Relaxed surfaces of NbTlClBr2I3 (P1)

Miller indices refer to the conventional cell with roughly a = 7.3 Å, b = 7.3 Å, c = 7.3 Å, alpha = 61.9°, beta = 61.9°, gamma = 61.9°. A slab's termination, or an adsorbate's site, needn't be the most stable one. Unless it was free, the lattice is the bulk crystal's, which may come from another functional.

A (112) slab (6 Br, 3 Cl, 9 I, 3 Nb and 3 Tl atoms), relaxed in r2SCAN+rVV10 with the first 10 atoms held:
24
Lattice="7.5521 0 0 0.2963 10.5236 0 0 0 26.7796" pbc="T T F"
I 1.938 0.322 11.083
Br 3.408 6.622 12.003
I 5.923 1.533 12.061
I 1.557 3.532 13.252
Nb 0.679 0.913 13.489
Cl 7.655 9.251 13.73
Br 2.781 0.167 14.667
Tl 4.457 2.886 14.679
I 6.027 5.814 14.776
Br 7.2 1.59 15.696
I 5.693 5.315 7.441
I 2.141 6.673 8.376
I 5.367 8.561 9.575
Nb 4.443 5.887 9.752
Cl 3.529 3.778 10.031
Br 6.532 5.196 11.041
Tl 0.669 7.85 10.988
I 2.482 6.642 15.654
I 5.425 9.1 16.88
Nb 4.867 6.382 17.209
Tl 1.262 9.105 17.254
Cl 4.375 4.119 17.597
Br 7.029 6.173 18.429
Br 3.444 7.034 19.184

A (210) slab (8 Br, 4 Cl, 12 I, 4 Nb and 4 Tl atoms), relaxed in r2SCAN+rVV10 with the first 16 atoms held:
32
Lattice="7.4081 0 0 3.5336 12.3552 0 0 0 29.515" pbc="T T F"
Cl 2.93 7.97 12.504
Br 0.217 0.383 13.219
I 4.024 1.162 13.169
Br 1.192 3.837 13.344
Tl 7.544 6.856 13.262
Nb 6.404 2.585 13.351
I 4.916 4.917 13.665
I 6.033 9.735 13.804
Cl 6.469 2.444 15.711
Br 7.289 7.212 16.426
I 3.688 7.991 16.375
Tl 3.675 1.33 16.469
Nb 6.068 9.414 16.557
Br 8.265 10.666 16.55
I 4.58 11.746 16.871
I 2.164 4.209 17.011
I 2.829 8.546 7.457
Br 4.123 5.912 9.95
I 7.908 6.753 10.003
Nb 2.945 8.06 10.12
Br 5.142 9.327 10.235
Tl 4.135 12.334 10.177
I 8.908 10.551 10.515
I 6.345 2.861 10.578
Cl 6.124 9.266 18.921
I 7.179 2.439 19.531
Br 3.437 1.717 19.633
Tl 3.223 8.097 19.592
Nb 2.055 3.827 19.808
Br 4.264 5.219 19.809
I 7.995 6.202 20.021
Cl 2.141 3.725 22.111

A (102) slab (8 Br, 4 Cl, 12 I, 4 Nb and 4 Tl atoms), relaxed in r2SCAN+rVV10 with the first 16 atoms held:
32
Lattice="7.3037 0 0 4.1287 12.7382 0 0 0 29.5333" pbc="T T F"
Br 3.924 8.548 12.679
Cl 1.063 0.915 13.197
I 4.845 1.47 13.247
Br 2.089 4.193 13.203
Nb 7.192 2.966 13.308
Tl 8.396 7.223 13.36
I 5.723 5.304 13.555
I 7.243 10.322 13.7
Br 7.306 2.918 15.834
Cl 8.574 8.023 16.352
I 5.052 8.577 16.402
Br 9.6 11.3 16.358
Tl 4.475 1.593 16.515
Nb 7.4 10.073 16.463
I 5.931 12.412 16.71
I 3.322 4.691 16.855
I 3.759 8.926 7.457
Cl 5.069 6.555 10.04
I 8.815 7.216 10.095
Nb 3.935 8.556 10.128
Br 6.142 9.807 10.163
Tl 1.121 0.106 10.301
I 9.862 11.109 10.444
I 7.034 3.165 10.532
Br 7.536 10.008 18.994
Cl 4.811 2.455 19.443
Br 5.649 5.784 19.463
I 1.222 2.9 19.605
Tl 4.603 8.661 19.596
Nb 3.46 4.388 19.669
I 9.277 6.743 19.879
Br 3.704 4.354 22.123

A (021) slab (8 Br, 4 Cl, 12 I, 4 Nb and 4 Tl atoms), relaxed in r2SCAN+rVV10 with the first 16 atoms held:
32
Lattice="7.2867 0 0 -3.1231 12.5795 0 0 0 29.6586" pbc="T T F"
Br 3.543 7.516 12.662
I 4.39 0.435 13.133
Tl 0.807 5.958 13.197
Br -2.454 12.19 13.169
Nb 6.772 1.837 13.348
Cl 1.567 2.959 13.425
I 5.311 4.187 13.607
I -0.342 8.983 13.794
Br 6.8 1.683 15.864
I 4.524 7.182 16.336
Tl 4.063 0.125 16.399
Br 0.802 6.357 16.371
Nb -0.381 8.584 16.55
Cl 1.7 9.706 16.627
I -1.842 10.934 16.81
I 2.915 3.15 16.997
I 3.731 8.107 7.457
I 1.219 6.366 9.91
Br 4.826 5.45 9.985
Nb 3.673 7.615 10.122
Tl -2.233 11.749 10.097
Cl -1.551 8.775 10.37
I 2.279 10.151 10.416
I -0.487 2.188 10.578
Br -0.336 8.42 19.076
Br 4.231 0.618 19.541
Tl 4.077 6.902 19.542
I 0.597 1.362 19.603
Cl 4.937 4.06 19.73
Nb 2.892 2.747 19.793
I 1.386 5.114 20.019
Br 3.061 2.643 22.249

A (10-1) slab (6 Br, 3 Cl, 9 I, 3 Nb and 3 Tl atoms), relaxed in r2SCAN+rVV10 with the first 10 atoms held:
24
Lattice="7.3037 0 0 -0.332 10.3359 0 0 0 26.7192" pbc="T T F"
I 5.309 9.573 11.278
Cl 4.57 5.857 11.553
Br 1.674 9.697 12.437
Br 7.224 2.282 12.548
Tl 4.392 3.438 13.487
Nb 6.778 10.286 13.519
I 6.622 7.656 14.402
I 4.762 0.495 14.913
I 1.72 4.388 15.166
Cl 0.981 0.672 15.441
I 1.968 4.509 7.4
Br 5.629 4.536 8.532
Br 3.631 7.535 8.686
Nb 3.485 5.14 9.56
Tl 0.741 8.609 9.631
I 3.212 2.544 10.524
I 1.076 5.774 11.012
Br 5.337 4.613 16.287
Br 3.149 7.474 16.552
Tl 0.344 8.463 17.38
Nb 3.159 5.022 17.484
I 3.089 2.452 18.311
I 0.743 5.517 18.802
Cl 4.303 5.834 19.333

A (01-1) slab (6 Br, 3 Cl, 9 I, 3 Nb and 3 Tl atoms), relaxed in r2SCAN+rVV10 with the first 10 atoms held:
24
Lattice="7.2867 0 0 0.6399 10.7924 0 0 0 26.5183" pbc="T T F"
Br 1.949 10.148 11.122
I 2.561 6.336 11.663
I 5.67 10.556 11.84
I 7.451 2.847 12.286
Tl 5.343 7.508 13.053
Nb 0.125 0.212 13.186
Cl 2.207 0.654 14.22
Br 0.793 8.694 14.196
Br 5.339 4.864 14.855
I 5.951 1.052 15.396
Br 5.17 4.472 7.466
I 1.562 5.2 8.091
I 4.226 8.032 8.513
Tl 1.05 2.162 9.278
Nb 4.004 5.492 9.415
Br 3.789 3.09 10.402
Cl 6.031 5.727 10.592
I 1.805 5.087 15.595
I 4.127 8.291 16.007
Tl 1.525 2.171 16.804
Nb 4.247 5.695 16.998
Br 4.329 3.312 17.918
Cl 6.289 6.148 17.954
I 2.741 6.447 19.116

A (1-10) slab (6 Br, 3 Cl, 9 I, 3 Nb and 3 Tl atoms), relaxed in r2SCAN+rVV10 with the first 10 atoms held:
24
Lattice="7.4081 0 0 0.6659 10.5067 0 0 0 26.6534" pbc="T T F"
Br 1.549 9.545 11.161
I 2.379 5.802 11.721
I 5.356 9.904 11.854
I 7.034 2.453 12.417
Nb 7.736 10.31 13.23
Tl 5.007 6.95 13.335
Cl 7.801 8.092 14.05
Br 1.858 0.313 14.374
Br 4.752 4.195 14.932
I 5.582 0.453 15.492
Br 5.063 4.245 7.459
I 1.413 4.797 8.071
I 3.867 7.729 8.581
Nb 3.845 5.158 9.421
Tl 0.988 1.895 9.528
Cl 3.724 2.878 10.269
Br 6.012 5.551 10.647
I 1.196 4.496 15.613
I 3.55 7.558 16.278
Tl 0.777 1.723 17.085
Nb 3.638 4.909 17.094
Cl 3.648 2.608 17.746
Br 5.8 5.285 18.202
I 2.113 5.47 19.268

A (011) slab (6 Br, 3 Cl, 9 I, 3 Nb and 3 Tl atoms), relaxed in r2SCAN+rVV10 with the first 10 atoms held:
24
Lattice="7.4694 0 0 -0.1303 7.2855 0 0 0 30.5675" pbc="T T F"
Br 6.719 6.654 12.39
I 4.978 2.737 12.784
Tl 0.477 3.939 13.541
I 1.95 1.183 14.671
Cl 3.074 4.746 15.033
Nb 4.157 2.683 15.444
I 5.559 0.326 15.852
Br 6.224 3.904 16.238
Br 3.217 2.694 17.784
I 1.346 6.063 18.178
I 1.157 6.896 7.433
Tl 4.039 1.096 8.444
I 5.367 5.481 9.12
Cl 6.821 1.583 9.717
Nb 0.216 6.76 10.119
I 1.542 4.384 10.351
Br 2.406 0.657 10.998
Tl 4.29 7.213 18.975
I 5.746 4.527 20.066
Cl 7.041 0.749 20.4
Nb 0.527 5.989 20.953
I 1.875 3.673 21.219
Br 2.599 7.281 21.623
Br 7.069 6.021 23.216

A (001) slab (6 Br, 3 Cl, 9 I, 3 Nb and 3 Tl atoms), relaxed in r2SCAN+rVV10 with the first 8 atoms held:
24
Lattice="7.5521 0 0 -3.7925 6.2419 0 0 0 31.7022" pbc="T T F"
I 1.855 0.814 13.617
Cl 3.986 3.666 14.806
I 5.422 0.417 15.122
Nb 3.113 1.761 15.906
Br 1.012 3.059 16.414
I -1.557 5.751 17.264
Tl 6.888 0.874 18.032
Br 4.145 2.521 18.086
I -1.656 3.184 7.437
Cl 0.464 6.041 8.593
I 1.904 2.726 8.879
Nb -0.399 4.165 9.607
Br -2.503 5.395 10.29
I 6.321 1.876 11.086
Tl 3.389 3.104 11.709
Br 0.711 4.854 11.822
I 1.26 4.646 19.916
I -2.525 5.01 21.004
Cl 6.359 1.398 21.396
Nb 2.546 5.37 22.193
I 2.469 2.747 23.039
Br 0.438 5.842 23.505
Tl -1.739 3.284 23.733
Br 3.855 6.062 24.306

A (100) slab (6 Br, 3 Cl, 9 I, 3 Nb and 3 Tl atoms), relaxed in r2SCAN+rVV10 with the first 8 atoms held:
24
Lattice="7.4694 0 0 3.6319 6.3367 0 0 0 31.4711" pbc="T T F"
I 8.389 5.909 13.591
Br 6.047 3.022 14.593
I 1.148 0.128 14.94
Nb 6.987 5.019 15.812
Br 9.055 3.703 16.434
I 4.176 0.919 17.254
Cl 5.904 4.287 17.783
Tl 10.776 5.98 17.88
I 4.775 3.407 7.406
Br 2.525 0.494 8.379
I 8.663 3.953 8.774
Nb 3.445 2.443 9.544
Br 5.523 1.201 10.291
I 4.242 4.732 11.072
Cl 2.329 1.782 11.557
Tl 7.203 3.534 11.589
I 7.43 1.925 20.542
I 3.755 3.166 20.488
Br 8.216 5.82 20.737
Nb 5.17 1.499 22.129
Tl 8.998 3.616 23.014
Cl 3.289 1.031 23.479
Br 6.668 0.159 23.689
I 5.718 3.726 23.738

A (101) slab (6 Br, 3 Cl, 9 I, 3 Nb and 3 Tl atoms), relaxed in r2SCAN+rVV10 with the first 10 atoms held:
24
Lattice="7.3037 0 0 0.2072 7.7764 0 0 0 30.0699" pbc="T T F"
Br 7.099 1.029 12.344
I 3.115 3.064 12.558
Tl 4.267 0.094 13.504
I 1.802 6.196 14.461
Br 5.471 5.037 14.59
Nb 3.271 3.958 15.184
I 0.923 2.567 15.735
Cl 4.445 2.039 15.914
Br 3.385 4.939 17.512
I 6.704 6.974 17.726
I 7.236 6.656 7.483
Tl 1.357 3.924 8.717
I 5.81 2.286 9.114
Br 2.037 0.922 9.495
Nb 7.29 7.736 10.104
I 4.932 6.418 10.528
Cl 1.126 5.844 10.961
Tl 0.489 4.029 18.683
Br 1.546 1.167 19.673
I 5.218 2.353 19.704
Nb 6.692 0.089 20.48
I 4.604 6.514 20.927
Cl 0.848 5.927 21.032
Br 6.92 1.022 22.728
